Relaxed point defects in Sr7W4O19 (C2/m)

Each is one defect in a periodic cell, named by the atoms that it adds and removes. Nearby atoms may have rearranged, and its site needn't be the most stable one. Unless it was free, the lattice is the bulk crystal's, which may come from another functional.

Nb in place of one W atom (NbO57Sr21W11, charge -1), loosely relaxed in r2SCAN:
90
Lattice="-1.4906 0 10.3359 6.8632 -8.3958 0.0035 6.8632 8.3958 0.0035" pbc="T T T"
O 6.893 -5.677 0.011
Sr 6.863 -2.806 0.003
Sr 0.047 0.003 0.022
Sr 6.856 2.797 0.005
Sr 2.768 -2.816 0.898
Sr 9.609 -0.049 0.919
Sr 2.731 2.735 0.921
O 9.347 -2.737 1.148
O 2.461 0.108 1.053
O 9.328 2.891 1.152
O 5.072 -4.157 1.312
O 11.946 -1.37 1.344
O 4.905 -1.3 1.345
O 5.091 1.429 1.336
O 11.741 1.516 1.331
O 4.897 4.285 1.336
W 6.088 -5.61 1.879
W 6.105 -0.012 1.872
W 6.096 5.584 1.887
O 7.647 -4.392 2.229
O 7.35 -1.525 2.239
O 7.682 1.155 2.188
O 7.673 6.672 2.17
O 7.297 -7.074 2.274
O 7.298 4.02 2.272
W 8.818 -2.791 2.92
Nb 2.023 0.005 2.931
W 8.807 2.798 2.923
O 2.921 -4.18 3.53
Sr 5.207 -2.776 3.5
O 9.805 -1.353 3.495
Sr 12.1 0.035 3.507
O 3.006 1.508 3.549
Sr 5.198 2.828 3.499
O 9.928 1.521 3.621
O 5.659 -5.482 3.681
O 3.134 -1.338 3.693
O 5.721 0.075 3.68
O 3.064 4.349 3.65
O 5.678 5.676 3.688
O 7.605 -2.84 4.44
O 7.596 2.667 4.44
O 0.693 -0.111 4.472
Sr 8.103 -5.54 4.675
Sr 8.113 0.073 4.693
Sr 8.116 5.716 4.695
Sr 4.126 0.082 5.627
Sr 4.115 -5.525 5.653
Sr 4.128 5.681 5.661
O 4.641 -2.915 5.922
O 11.48 -0.065 5.913
O 4.635 2.707 5.914
O 6.521 -5.517 6.653
O 9.167 -1.275 6.72
O 6.545 0.075 6.661
O 2.303 1.518 6.72
O 9.165 4.323 6.723
O 6.532 5.66 6.661
O 9.288 -4.173 6.819
Sr 7.022 -2.77 6.845
O 2.436 -1.369 6.828
Sr 0.144 0.018 6.835
O 9.28 1.429 6.843
Sr 7.013 2.826 6.842
W 3.416 -2.795 7.42
W 10.27 0.004 7.438
W 3.41 2.798 7.415
O 4.867 -7.108 8.101
O 4.899 -1.529 8.074
O 4.584 1.184 8.134
O 4.88 4.073 8.07
O 4.578 6.785 8.122
O 4.566 -4.418 8.151
W 6.136 -5.604 8.47
W 6.139 -0.011 8.472
W 6.134 5.578 8.479
O 7.168 -4.168 8.989
O 0.301 -1.387 8.996
O 7.334 -1.307 8.997
O 7.169 1.422 9.009
O 0.468 1.492 8.95
O 7.332 4.283 8.99
O 2.894 -2.718 9.192
O 9.743 0.054 9.203
O 2.888 2.857 9.189
Sr 2.617 -0.022 9.448
Sr 9.511 -2.845 9.466
Sr 9.495 2.764 9.453
O 5.367 -0.095 10.327
O 5.341 5.479 10.31

Nb in place of one W atom (NbO57Sr21W11, charge +1), loosely relaxed in r2SCAN:
90
Lattice="-1.4906 0 10.3359 6.8632 -8.3958 0.0035 6.8632 8.3958 0.0035" pbc="T T T"
Sr 6.834 2.792 0.005
O 6.941 -5.622 0.06
Sr 2.82 3.037 0.8
Sr 2.73 -2.967 0.861
Sr 9.592 0.005 0.916
O 9.342 -2.737 1.134
O 9.37 2.801 1.139
O 4.723 -1.24 1.348
O 1.785 0.867 1.343
O 4.954 1.417 1.325
O 11.848 1.479 1.266
O 4.992 -4.148 1.368
O 11.96 -1.37 1.357
O 4.992 4.289 1.376
W 6.071 -5.529 1.776
W 6.015 -0.006 1.847
W 6.158 5.611 1.882
O 7.765 6.806 2.086
O 7.521 -7.087 2.237
O 7.563 -4.321 2.246
O 7.301 -1.49 2.18
O 7.537 1.251 2.17
O 7.467 4.156 2.241
W 8.803 -2.775 2.909
W 8.819 2.759 2.905
Nb 1.982 -0.133 3.2
Sr 5.219 -2.749 3.519
O 9.803 -1.364 3.489
Sr 12.037 0.028 3.494
Sr 5.178 2.772 3.495
O 5.802 -5.783 3.608
O 3.025 -4.304 3.557
O 9.88 1.414 3.556
O 3.041 4.317 3.563
O 5.681 0.04 3.669
O 5.764 5.726 3.683
O 3.119 -1.474 3.831
O 3.027 1.33 3.789
O 7.607 -2.782 4.433
O 7.598 2.729 4.423
O 0.653 -0.174 4.543
Sr 8.144 -5.54 4.682
Sr 8.076 0.03 4.672
Sr 8.13 5.485 4.745
Sr 4.152 -5.612 5.603
Sr 4.179 0.011 5.714
Sr 4.172 5.604 5.653
O 4.665 -2.928 5.944
O 11.482 0.03 5.904
O 4.64 2.82 5.906
O 6.554 -5.588 6.634
O 9.219 -4.235 6.729
O 6.582 0.016 6.676
O 6.588 5.635 6.683
Sr 7.039 -2.787 6.848
O 2.39 -1.465 6.815
O 9.237 -1.362 6.753
O 2.364 1.443 6.808
O 9.225 1.374 6.795
Sr 6.986 2.774 6.846
O 9.22 4.206 6.781
Sr 0.123 -0.05 6.891
W 3.424 -2.845 7.422
W 10.267 -0.002 7.401
W 3.407 2.823 7.398
O 4.742 -6.956 8.138
O 4.762 -1.377 8.073
O 4.73 1.349 8.103
O 4.741 4.283 8.055
O 4.758 6.974 8.103
O 4.711 -4.309 8.176
W 6.172 -5.615 8.429
W 6.154 -0.006 8.481
W 6.163 5.586 8.488
O 7.243 -4.216 8.983
O 7.265 -1.362 9.016
O 0.427 1.433 8.96
O 7.262 4.201 8.986
O 0.393 -1.447 9.108
O 7.232 1.363 9.053
O 2.914 -2.822 9.199
O 9.728 -0.02 9.175
O 2.921 2.876 9.178
Sr 2.736 -0.026 9.28
Sr 9.495 2.742 9.324
Sr 9.584 -2.731 9.411
Sr 5.397 -2.783 10.287
O 5.275 -0.062 10.305
Sr 12.153 -0.024 10.271
O 5.334 5.531 10.303

Nb in place of one W atom (NbO57Sr21W11, atomic moments summing to 0.9 μB), loosely relaxed in r2SCAN:
90
Lattice="-1.4906 0 10.3359 6.8632 -8.3958 0.0035 6.8632 8.3958 0.0035" pbc="T T T"
Sr 6.847 2.803 0.003
Sr 2.738 -2.876 0.873
Sr 9.605 -0.025 0.9
Sr 2.756 2.819 0.901
O 9.33 -2.73 1.133
O 2.428 0.23 1.085
O 9.346 2.844 1.137
O 5.048 -4.159 1.34
O 11.954 -1.366 1.349
O 4.788 -1.24 1.349
O 5.075 1.452 1.346
O 11.793 1.49 1.308
O 4.928 4.299 1.329
W 6.098 -5.581 1.804
W 6.071 0 1.87
W 6.119 5.6 1.884
O 7.452 -7.138 2.132
O 7.632 -4.396 2.205
O 7.284 -1.55 2.212
O 7.653 1.149 2.191
O 7.705 6.692 2.203
O 7.343 4.036 2.26
W 8.8 -2.778 2.906
W 8.815 2.787 2.908
Nb 1.989 -0.01 3.079
O 2.96 -4.209 3.513
Sr 5.192 -2.743 3.503
O 9.779 -1.339 3.472
Sr 12.061 0.05 3.49
Sr 5.196 2.838 3.502
O 5.758 -5.662 3.634
O 3.026 1.466 3.635
O 9.922 1.499 3.607
O 3.051 4.352 3.607
O 5.707 0.063 3.682
O 5.692 5.67 3.685
O 3.113 -1.359 3.779
O 7.594 -2.839 4.427
O 7.609 2.696 4.436
O 0.666 -0.029 4.498
Sr 8.124 -5.519 4.69
Sr 8.099 0.076 4.687
Sr 8.11 5.611 4.705
Sr 4.135 -5.543 5.623
Sr 4.159 0.081 5.679
Sr 4.129 5.663 5.654
O 4.645 -2.937 5.924
O 11.471 -0.075 5.896
O 4.63 2.753 5.921
O 6.539 -5.511 6.638
O 9.168 -1.287 6.719
O 6.552 0.076 6.668
O 2.312 1.511 6.744
O 9.175 4.292 6.733
O 6.538 5.647 6.659
O 9.271 -4.167 6.82
Sr 7.027 -2.759 6.837
O 2.42 -1.39 6.811
O 9.278 1.427 6.826
Sr 7.005 2.817 6.842
Sr 0.132 0.015 6.854
W 3.411 -2.8 7.41
W 10.269 0.002 7.413
W 3.404 2.815 7.42
O 4.862 -7.098 8.073
O 4.874 -1.506 8.053
O 4.603 1.21 8.127
O 4.857 4.103 8.093
O 4.604 6.805 8.119
O 4.586 -4.423 8.15
W 6.144 -5.594 8.44
W 6.137 -0.003 8.477
W 6.142 5.582 8.474
O 7.172 -4.171 8.994
O 0.326 -1.393 9.003
O 7.315 -1.313 9.002
O 7.174 1.415 9.02
O 0.447 1.489 8.966
O 7.325 4.269 8.986
O 2.905 -2.743 9.189
O 9.752 0.045 9.189
O 2.885 2.86 9.195
Sr 9.517 -2.815 9.449
Sr 2.628 0.002 9.399
Sr 9.48 2.752 9.383
O 5.38 -5.665 10.335
Sr 5.372 -2.779 10.307
O 5.327 -0.099 10.321
Sr 12.216 -0.016 10.295
O 5.378 5.515 10.325

P in place of one O atom (O56PSr21W12, charge -1), loosely relaxed in r2SCAN:
90
Lattice="-1.4906 0 10.3359 6.8632 -8.3958 0.0035 6.8632 8.3958 0.0035" pbc="T T T"
Sr 6.843 -2.797 0.013
Sr -0.003 0.001 0.031
O 6.945 0.002 0.032
Sr 6.843 2.797 0.014
Sr 9.513 0.001 0.847
Sr 2.789 -2.798 0.911
Sr 2.79 2.798 0.91
O 2.504 0.004 0.961
O 9.403 -2.751 1.176
O 9.401 2.751 1.177
O 5.026 -1.371 1.29
O 11.864 -1.423 1.344
O 5.025 1.371 1.292
O 11.865 1.423 1.347
O 5.008 -4.216 1.359
O 5.01 4.216 1.36
W 6.124 -5.619 1.88
W 6.105 0 1.862
W 6.124 5.62 1.878
O 7.623 -6.812 2.017
O 7.621 6.817 2.013
O 7.511 -4.185 2.207
O 7.514 4.19 2.209
O 7.523 -1.338 2.254
O 7.519 1.342 2.257
W 2.155 0 2.797
W 8.821 -2.814 2.925
W 8.821 2.814 2.926
O 3.149 -1.411 3.387
O 3.152 1.407 3.392
Sr 5.262 -2.819 3.484
Sr 11.781 -0.001 3.456
Sr 5.262 2.819 3.483
O 3.039 -4.26 3.583
O 3.037 4.258 3.58
O 5.72 -5.616 3.674
O 9.827 -1.456 3.659
O 5.671 -0.002 3.667
O 9.826 1.455 3.658
O 5.72 5.619 3.673
O 7.592 -2.82 4.452
P 0.665 -0.001 4.485
O 7.592 2.825 4.452
Sr 8.159 -5.558 4.722
Sr 8.053 -0.001 4.681
Sr 8.159 5.558 4.722
Sr 4.054 0 5.637
Sr 4.151 -5.633 5.678
Sr 4.152 5.633 5.678
O 4.583 -2.692 5.884
O 11.368 -0.002 5.911
O 4.584 2.691 5.883
O 6.564 -5.533 6.683
O 6.509 -0.001 6.65
O 6.565 5.536 6.684
O 9.229 -4.239 6.753
Sr 6.979 -2.802 6.849
O 9.172 -1.369 6.821
O 9.172 1.368 6.819
Sr 6.979 2.802 6.849
O 9.227 4.24 6.753
O 2.346 -1.419 6.89
O 2.345 1.421 6.887
Sr -0.075 -0.001 7.082
W 3.396 -2.802 7.429
W 10.21 0 7.442
W 3.397 2.802 7.428
O 4.754 -4.199 8.031
O 4.756 4.198 8.029
O 4.74 -6.949 8.074
O 4.738 6.949 8.078
O 4.725 -1.352 8.171
O 4.724 1.35 8.168
W 6.142 -5.55 8.5
W 6.137 0 8.466
W 6.143 5.551 8.5
O 7.254 -4.193 9.041
O 7.263 -1.365 8.993
O 7.262 1.366 8.992
O 0.373 1.477 9.048
O 7.255 4.194 9.04
O 0.372 -1.477 9.051
O 2.88 -2.857 9.206
O 9.755 0.002 9.233
O 2.881 2.857 9.205
Sr 2.652 0 9.36
Sr 9.53 -2.807 9.46
Sr 9.529 2.807 9.462
O 5.249 -5.507 10.247
O 5.249 5.503 10.247

P in place of one O atom (O56PSr21W12, charge +1), loosely relaxed in r2SCAN:
90
Lattice="-1.4906 0 10.3359 6.8632 -8.3958 0.0035 6.8632 8.3958 0.0035" pbc="T T T"
O 7.002 -5.681 0.054
Sr 2.69 3.052 0.789
Sr 2.799 -2.825 0.867
Sr 9.681 0.029 0.884
O 9.263 2.72 1.119
O 9.414 -2.758 1.177
P 3.074 0.201 1.153
O 4.981 -4.299 1.256
O 11.909 -1.421 1.311
O 11.892 1.407 1.341
O 5.078 4.186 1.42
O 5.19 -1.53 1.492
O 4.544 1.019 1.458
W 6.151 5.596 1.849
W 6.128 -5.62 1.889
W 6.207 -0.075 1.916
O 0.794 -1.258 2.04
O 7.084 1.662 2.122
O 7.448 -4.1 2.201
O 7.755 -1.076 2.24
O 7.672 4.457 2.228
O 7.504 -6.852 2.461
W 8.874 -2.821 2.938
W 8.755 2.786 2.892
W 1.921 -0.082 3.197
O 9.675 1.294 3.4
Sr 5.175 -2.912 3.546
Sr 12.025 -0.022 3.475
Sr 5.129 2.675 3.495
O 2.99 4.164 3.529
O 9.889 4.016 3.599
O 5.783 5.736 3.65
O 5.622 -5.498 3.68
O 9.955 -1.543 3.672
O 5.775 -0.043 3.726
O 2.962 -1.436 3.854
O 2.983 1.243 3.868
O 7.603 -2.719 4.398
O 7.548 2.829 4.4
O 0.536 -0.132 4.511
Sr 8.047 -5.582 4.705
Sr 8.144 -0.111 4.756
Sr 8.088 5.462 4.752
Sr 4.103 -5.628 5.666
Sr 4.207 -0.072 5.697
Sr 4.172 5.576 5.655
O 11.42 0.069 5.879
O 4.635 2.886 5.898
O 4.629 -2.882 5.959
O 6.476 -5.477 6.626
O 9.179 -4.248 6.717
O 6.597 -0.055 6.694
O 6.543 5.582 6.66
O 2.363 -1.464 6.796
O 9.235 -1.402 6.831
Sr 0.026 -0.067 6.843
O 9.164 1.322 6.755
O 2.378 1.439 6.758
Sr 6.994 2.753 6.837
O 9.189 4.2 6.798
Sr 7.008 -2.793 6.856
W 3.388 -2.851 7.433
W 10.252 0.009 7.419
W 3.396 2.836 7.374
O 4.777 1.383 8.034
O 4.671 -6.898 8.096
O 4.746 -1.358 8.095
O 4.657 4.33 8.091
O 4.771 7.022 8.077
O 4.654 -4.264 8.221
W 6.133 -5.593 8.443
W 6.155 -0.007 8.49
W 6.149 5.591 8.472
O 0.374 1.418 8.812
O 7.229 -4.202 8.981
O 0.372 -1.439 9.006
Sr 2.718 0.012 8.966
O 7.258 1.36 9.014
O 7.227 4.201 8.987
O 7.231 -1.357 9.094
O 2.864 -2.746 9.197
O 9.746 0.005 9.201
O 2.903 2.796 9.163
Sr 9.569 -2.702 9.372
Sr 9.507 2.789 9.451
Sr 5.366 2.811 10.246
Sr 5.321 -2.826 10.312
Sr 12.205 0.038 10.305
O 5.257 0.079 10.33
O 5.336 5.588 10.301

P in place of one O atom (O56PSr21W12, charge +3), loosely relaxed in r2SCAN:
90
Lattice="-1.4906 0 10.3359 6.8632 -8.3958 0.0035 6.8632 8.3958 0.0035" pbc="T T T"
O 6.91 -5.558 0.018
O 6.911 5.556 0.019
Sr 2.674 -2.988 0.77
Sr 2.674 2.987 0.775
Sr 9.71 -0.002 0.882
O 9.363 -2.814 1.163
O 9.356 2.816 1.159
O 11.926 -1.421 1.307
P 3.501 -0.004 1.276
O 11.927 1.417 1.308
O 5.06 -4.211 1.413
O 5.064 4.205 1.417
O 4.607 -1.228 1.539
O 4.6 1.224 1.534
W 6.149 -5.606 1.851
W 6.248 0.002 1.895
W 6.149 5.602 1.851
O 0.864 -1.355 2.1
O 7.337 -1.436 2.075
O 0.869 1.366 2.102
O 7.313 1.46 2.071
O 7.601 -4.324 2.295
O 7.613 4.339 2.301
W 8.862 -2.857 2.94
W 8.861 2.854 2.938
W 1.829 -0.003 3.207
Sr 5.165 -2.782 3.539
O 9.792 -1.384 3.476
Sr 11.971 -0.002 3.481
O 9.778 1.366 3.454
Sr 5.161 2.773 3.539
O 3.098 -4.307 3.646
O 3.091 4.292 3.642
O 5.767 -5.767 3.654
O 5.801 0.001 3.707
O 5.769 5.766 3.654
O 2.932 -1.329 3.836
O 2.937 1.321 3.836
O 7.596 -2.733 4.387
O 7.598 2.735 4.387
O 0.513 0.006 4.522
Sr 8.087 -5.52 4.738
Sr 8.088 5.509 4.74
Sr 8.171 -0.006 4.799
Sr 4.154 -5.639 5.667
Sr 4.187 -0.003 5.671
Sr 4.152 5.635 5.662
O 4.633 -2.885 5.918
O 11.387 0.001 5.891
O 4.634 2.885 5.918
O 6.534 -5.606 6.644
O 6.532 5.601 6.642
O 9.182 -4.212 6.74
O 6.608 -0.003 6.714
O 9.184 4.208 6.743
Sr 6.998 -2.766 6.847
O 2.36 -1.47 6.766
O 9.195 -1.373 6.839
O 9.193 1.368 6.837
O 2.361 1.466 6.764
Sr 6.999 2.76 6.846
Sr -0.015 -0.001 6.874
W 3.387 -2.861 7.386
W 3.386 2.858 7.385
W 10.242 -0.001 7.455
O 4.745 -1.375 8.05
O 4.747 1.374 8.049
O 4.732 -6.975 8.12
O 4.675 -4.319 8.112
O 4.669 4.322 8.112
O 4.736 6.977 8.119
W 6.144 -5.598 8.442
W 6.143 5.596 8.439
W 6.109 -0.002 8.48
Sr 2.667 0 8.884
O 7.226 -4.195 8.957
O 0.375 -1.443 8.998
O 0.375 1.439 9
O 7.224 4.191 8.953
O 7.173 -1.344 9.135
O 7.175 1.34 9.135
O 2.899 -2.824 9.173
O 9.726 -0.002 9.229
O 2.899 2.818 9.171
Sr 9.534 -2.749 9.376
Sr 9.535 2.749 9.377
Sr 5.338 -2.844 10.24
Sr 5.338 2.843 10.234
O 5.046 -0.001 10.315
Sr 12.235 -0.001 10.324

P in place of one O atom (O56PSr21W12, charge +2, atomic moments summing to 0.6 μB), loosely relaxed in r2SCAN:
90
Lattice="-1.4906 0 10.3359 6.8632 -8.3958 0.0035 6.8632 8.3958 0.0035" pbc="T T T"
O 6.922 -5.605 0.012
O 6.884 5.578 0.014
Sr 2.762 -2.901 0.811
Sr 2.642 3.06 0.815
Sr 9.686 0.021 0.866
O 9.267 2.761 1.116
O 9.411 -2.77 1.182
P 3.206 0.164 1.195
O 4.97 -4.3 1.296
O 11.919 -1.434 1.309
O 11.923 1.386 1.346
O 5.081 4.178 1.449
O 5.085 -1.464 1.492
O 4.533 1.106 1.468
W 6.134 -5.619 1.866
W 6.231 -0.072 1.912
W 6.148 5.583 1.856
O 0.811 -1.206 2.076
O 7.085 1.645 2.099
O 7.428 -4.08 2.204
O 7.72 -1.104 2.213
O 7.679 -6.8 2.262
O 7.686 4.469 2.285
W 8.869 -2.838 2.946
W 8.773 2.782 2.894
W 1.855 -0.053 3.246
O 9.669 1.264 3.36
Sr 5.188 -2.917 3.525
Sr 11.968 -0.03 3.482
Sr 5.133 2.67 3.518
O 2.991 4.156 3.529
O 9.926 3.976 3.624
O 5.686 -5.617 3.664
O 9.932 -1.54 3.666
O 5.772 -0.038 3.714
O 5.803 5.781 3.663
O 2.898 -1.414 3.832
O 2.993 1.244 3.874
O 7.596 -2.714 4.399
O 7.563 2.793 4.397
O 0.499 0.157 4.512
Sr 8.062 -5.591 4.717
Sr 8.149 -0.107 4.771
Sr 8.093 5.393 4.76
Sr 4.137 -5.654 5.68
Sr 4.213 -0.072 5.695
Sr 4.164 5.576 5.655
O 4.62 -2.865 5.917
O 11.415 0.035 5.89
O 4.636 2.904 5.918
O 6.515 -5.549 6.643
O 9.173 -4.25 6.723
O 6.598 -0.035 6.698
O 6.54 5.597 6.655
O 2.35 -1.484 6.766
O 9.173 1.318 6.766
O 2.381 1.431 6.781
Sr 6.997 2.731 6.843
O 9.199 4.179 6.787
Sr 6.995 -2.801 6.853
O 9.227 -1.413 6.852
Sr 0.011 -0.034 6.869
W 3.393 -2.861 7.404
W 10.247 -0.005 7.431
W 3.389 2.84 7.386
O 4.683 -6.903 8.095
O 4.699 -4.248 8.147
O 4.731 -1.348 8.065
O 4.777 1.394 8.051
O 4.648 4.356 8.113
O 4.775 7.028 8.109
W 6.14 -5.595 8.452
W 6.144 -0.006 8.487
W 6.148 5.593 8.459
Sr 2.715 -0.009 8.931
O 0.363 1.415 8.927
O 7.239 -4.207 8.983
O 0.382 -1.447 9.014
O 7.248 1.346 9.044
O 7.225 4.194 8.963
O 7.203 -1.366 9.099
O 2.882 -2.783 9.177
O 9.744 0.011 9.212
O 2.899 2.819 9.173
Sr 9.542 -2.729 9.371
Sr 9.526 2.775 9.409
Sr 5.355 2.812 10.234
Sr 5.302 -2.822 10.295
Sr 12.193 0.022 10.301
O 5.21 0.055 10.325

P in place of one O atom (O56PSr21W12, atomic moments summing to 0.6 μB), loosely relaxed in r2SCAN:
90
Lattice="-1.4906 0 10.3359 6.8632 -8.3958 0.0035 6.8632 8.3958 0.0035" pbc="T T T"
O 6.947 -5.717 0.031
O 6.948 5.719 0.029
Sr 2.771 -2.973 0.854
Sr 9.566 -0.002 0.919
Sr 2.766 2.955 0.859
P 2.645 -0.013 1.01
O 5.018 -4.258 1.25
O 9.398 -2.763 1.15
O 9.402 2.754 1.15
O 5.025 4.247 1.25
O 11.859 -1.432 1.346
O 5.022 -1.406 1.43
O 5.012 1.391 1.425
O 11.869 1.419 1.351
W 6.126 -5.605 1.884
W 6.101 -0.003 1.891
W 6.125 5.6 1.883
O 7.51 -4.207 2.166
O 7.572 -1.313 2.22
O 7.552 1.335 2.216
O 7.53 4.229 2.161
O 7.465 -6.922 2.426
O 7.437 6.947 2.432
W 8.837 -2.789 2.908
W 8.837 2.782 2.907
W 1.928 -0.003 3.201
O 2.998 -4.223 3.528
Sr 5.197 -2.834 3.512
Sr 12.058 -0.005 3.48
Sr 5.197 2.821 3.51
O 2.992 4.209 3.522
O 9.903 -1.47 3.608
O 9.894 1.454 3.603
O 5.642 -5.458 3.674
O 5.731 -0.002 3.711
O 5.643 5.444 3.672
O 2.989 -1.341 3.835
O 3 1.33 3.83
O 7.604 -2.807 4.416
O 7.602 2.816 4.414
O 0.577 0.014 4.551
Sr 8.053 -5.53 4.712
Sr 8.119 -0.009 4.672
Sr 8.053 5.513 4.711
Sr 4.116 -5.599 5.653
Sr 4.207 -0.004 5.694
Sr 4.116 5.588 5.653
O 4.641 -2.898 5.931
O 11.433 0 5.889
O 4.639 2.889 5.931
O 6.491 -5.517 6.649
O 6.489 5.504 6.648
O 6.603 -0.007 6.671
O 9.186 -4.233 6.77
O 2.383 -1.453 6.766
O 9.191 -1.365 6.769
O 2.385 1.443 6.769
O 9.187 1.354 6.767
O 9.189 4.222 6.773
Sr 7.004 -2.795 6.852
Sr 0.035 -0.003 6.855
Sr 7.003 2.788 6.851
W 3.398 -2.84 7.411
W 10.235 -0.003 7.399
W 3.398 2.834 7.412
O 4.7 -6.954 8.095
O 4.765 -1.365 8.06
O 4.771 1.362 8.059
O 4.708 6.955 8.091
O 4.658 -4.28 8.202
O 4.649 4.279 8.203
W 6.138 -5.598 8.476
W 6.173 -0.004 8.477
W 6.138 5.593 8.476
O 0.403 -1.436 8.849
O 0.394 1.423 8.855
O 7.228 -4.214 9.015
O 7.26 -1.372 9.031
Sr 2.755 -0.001 9.036
O 7.264 1.361 9.03
O 7.221 4.202 9.014
O 2.872 -2.744 9.176
O 9.718 -0.004 9.188
O 2.871 2.73 9.176
Sr 9.533 -2.749 9.436
Sr 9.537 2.744 9.43
Sr 5.338 -2.784 10.337
O 5.321 -0.003 10.314
Sr 12.066 -0.004 10.294
Sr 5.336 2.776 10.337

Sb in place of one W atom (O57SbSr21W11, charge -1), relaxed in r2SCAN:
90
Lattice="-1.4906 0 10.3359 6.8632 -8.3958 0.0035 6.8632 8.3958 0.0035" pbc="T T T"
O 6.87 -5.684 0.003
Sr 6.82 -2.782 0.013
O 6.922 -0.075 0.012
Sr 6.846 2.794 0.009
Sr 2.78 -2.789 0.921
Sr 9.591 -0.035 0.893
Sr 2.786 2.77 0.913
O 9.342 2.9 1.149
O 9.352 -2.749 1.152
O 2.44 0.077 1.158
O 5.061 -4.195 1.331
O 4.901 -1.39 1.259
O 11.934 -1.366 1.338
O 5.053 1.498 1.285
O 11.764 1.491 1.334
O 4.907 4.312 1.319
W 6.096 -5.609 1.881
Sb 6.12 -0.01 1.876
W 6.096 5.591 1.879
O 7.661 -4.443 2.21
O 7.691 1.196 2.233
O 7.647 6.777 2.224
O 7.309 -7.142 2.277
O 7.359 -1.545 2.272
O 7.338 4.089 2.262
W 8.828 -2.797 2.924
W 1.944 0.006 2.933
W 8.828 2.812 2.922
O 2.955 -4.153 3.499
Sr 5.231 -2.724 3.476
O 9.813 -1.379 3.535
Sr 12.075 0.026 3.498
O 2.918 1.431 3.529
Sr 5.235 2.779 3.479
O 3.044 -1.279 3.628
O 9.94 1.543 3.642
O 3.08 4.312 3.603
O 5.684 -5.518 3.686
O 5.676 5.683 3.683
O 5.71 0.071 3.783
O 7.621 -2.934 4.444
O 0.721 -0.088 4.445
O 7.621 2.781 4.448
Sr 8.102 -5.516 4.695
Sr 8.09 0.081 4.685
Sr 8.098 5.652 4.688
Sr 4.151 0.046 5.649
Sr 4.141 -5.539 5.661
Sr 4.137 5.642 5.66
O 4.64 -2.86 5.91
O 11.496 -0.06 5.911
O 4.639 2.757 5.91
O 6.547 -5.568 6.665
O 9.192 -1.314 6.736
O 6.546 0.05 6.674
O 2.329 1.489 6.721
O 9.191 4.284 6.713
O 6.542 5.65 6.663
O 9.252 -4.202 6.775
Sr 7.016 -2.785 6.842
O 2.382 -1.411 6.776
O 9.256 1.396 6.791
Sr 7.016 2.815 6.845
Sr 0.161 0.016 6.852
W 3.399 -2.793 7.407
W 10.27 0.004 7.421
W 3.403 2.801 7.41
O 4.807 -7.044 8.092
O 4.645 -4.347 8.127
O 4.784 -1.428 8.1
O 4.642 1.274 8.146
O 4.797 4.175 8.088
O 4.643 6.865 8.138
W 6.147 -5.601 8.483
W 6.145 -0.004 8.483
W 6.147 5.591 8.481
O 7.206 -4.196 9.005
O 0.348 -1.4 9.011
O 7.301 -1.35 8.968
O 7.217 1.401 9.004
O 0.439 1.456 8.988
O 7.295 4.25 8.972
O 2.856 -2.817 9.164
O 9.729 0.034 9.188
O 2.858 2.872 9.168
Sr 9.523 -2.816 9.434
Sr 2.68 -0.008 9.511
Sr 9.513 2.791 9.45
Sr -1.487 0.002 10.332
O 5.383 5.533 10.338

Sb in place of one W atom (O57SbSr21W11, charge +1, atomic moments summing to 1.7 μB), loosely relaxed in r2SCAN:
90
Lattice="-1.4906 0 10.3359 6.8632 -8.3958 0.0035 6.8632 8.3958 0.0035" pbc="T T T"
Sr 6.847 2.825 0.009
O 6.874 5.535 0.013
Sr 2.705 -2.831 0.892
Sr 9.648 -0.006 0.892
Sr 2.786 2.718 0.907
O 9.299 -2.697 1.135
O 2.683 -0.068 1.203
O 9.369 2.89 1.156
O 11.924 -1.358 1.339
O 4.693 -1.262 1.331
O 11.833 1.475 1.33
O 5.061 1.551 1.322
O 4.89 4.332 1.344
O 5.095 -4.162 1.418
W 6.135 -5.595 1.853
Sb 6.112 0.042 1.879
W 6.084 5.608 1.878
O 7.526 -7.148 2.086
O 7.7 -4.459 2.223
O 7.201 -1.621 2.188
O 7.715 1.164 2.193
O 7.648 6.821 2.216
O 7.366 4.116 2.26
W 8.811 -2.803 2.915
W 8.845 2.814 2.923
W 1.938 0 3.003
O 2.973 -4.169 3.522
Sr 5.166 -2.698 3.513
O 9.74 -1.336 3.474
Sr 12.05 0.042 3.496
Sr 5.23 2.822 3.506
O 2.951 1.403 3.581
O 9.942 1.538 3.638
O 3.08 4.354 3.613
O 5.787 -5.704 3.669
O 3.007 -1.29 3.724
O 5.685 5.698 3.684
O 5.721 0.037 3.781
O 7.588 -2.876 4.408
O 0.695 -0.015 4.429
O 7.614 2.767 4.43
Sr 8.125 -5.513 4.711
Sr 8.1 0.113 4.711
Sr 8.084 5.61 4.697
Sr 4.161 -5.538 5.643
Sr 4.155 0.068 5.669
Sr 4.134 5.672 5.667
O 4.63 -2.899 5.905
O 11.478 -0.09 5.907
O 4.635 2.748 5.928
O 6.569 -5.569 6.661
O 9.166 -1.293 6.739
O 6.563 0.091 6.692
O 2.321 1.496 6.747
O 9.176 4.288 6.721
O 6.537 5.655 6.659
O 9.262 -4.187 6.782
Sr 7.012 -2.776 6.832
O 2.391 -1.403 6.801
O 9.273 1.425 6.817
Sr 0.136 0.032 6.853
Sr 7.016 2.818 6.857
W 3.397 -2.803 7.402
W 10.263 0.008 7.418
W 3.398 2.814 7.419
O 4.839 -1.476 8.039
O 4.86 -7.092 8.078
O 4.626 -4.396 8.102
O 4.831 4.136 8.095
O 4.609 6.817 8.138
O 4.623 1.24 8.15
W 6.152 -5.607 8.465
W 6.144 -0.002 8.482
W 6.146 5.599 8.467
O 7.199 -4.187 8.983
O 0.327 -1.385 9.002
O 7.294 -1.332 9.002
O 0.436 1.469 9.049
O 7.304 4.27 8.985
O 7.175 1.394 9.068
O 2.906 -2.793 9.184
O 9.748 0.053 9.192
O 2.882 2.887 9.185
Sr 9.487 -2.818 9.437
Sr 2.656 -0.033 9.404
Sr 9.521 2.792 9.425
O 5.342 -5.623 10.317
Sr 5.381 -2.841 10.279
O 5.287 -0.154 10.325
Sr 12.192 -0.01 10.307
